Relaxed structures from a DFT study of a free-standing (100) film of 7 cation layers cut from monoclinic (P21/c) ZrO2; bare

They can include metastable forms, forms that only their symmetry keeps from distorting, and reference structures, such as a clean host or a free molecule. Many lattices were held, and may come from another functional. Learned potentials proposed many of the starting structures, and made any amorphous part.

A film (28 O and 14 Zr atoms), relaxed in r2SCAN+rVV10:
42
Lattice="5.2336 0 0 0 5.2913 0 0 0 31" pbc="T T F"
O 0.971 1.337 6.983
O 1.674 3.982 6.984
Zr 2.265 0.291 8.016
Zr 0.379 2.937 8.015
O 3.875 1.583 8.783
O 4 4.228 8.784
O 1.353 1.737 9.458
O 1.288 4.383 9.458
Zr 4.985 0.362 10.231
Zr 2.887 3.008 10.231
O 4.413 2.157 11.261
O 3.459 4.803 11.261
O 0.828 0.319 12.014
O 1.809 2.964 12.015
Zr 0.24 2.124 13.04
Zr 2.396 4.771 13.04
O 3.887 0.769 13.903
O 3.983 3.416 13.905
O 1.36 0.897 14.436
O 1.275 3.544 14.437
Zr 2.848 2.189 15.298
Zr 5.019 4.832 15.301
O 4.435 1.366 16.312
O 3.434 4.013 16.323
O 1.815 2.137 17.077
O 0.82 4.785 17.089
Zr 0.227 1.316 18.094
Zr 2.4 3.955 18.107
O 3.963 2.604 18.905
O 3.897 5.261 18.95
O 1.387 0.077 19.526
O 1.21 2.722 19.472
Zr 2.87 1.409 20.32
Zr 4.989 4.054 20.343
O 3.167 3.407 21.08
O 4.626 0.775 21.279
O 2.084 1.488 22.274
O 5.213 3.853 22.404
Zr 0.61 0.399 23.085
Zr 3.37 2.998 23.086
O 2.222 4.381 23.809
O 4.608 1.585 24.017
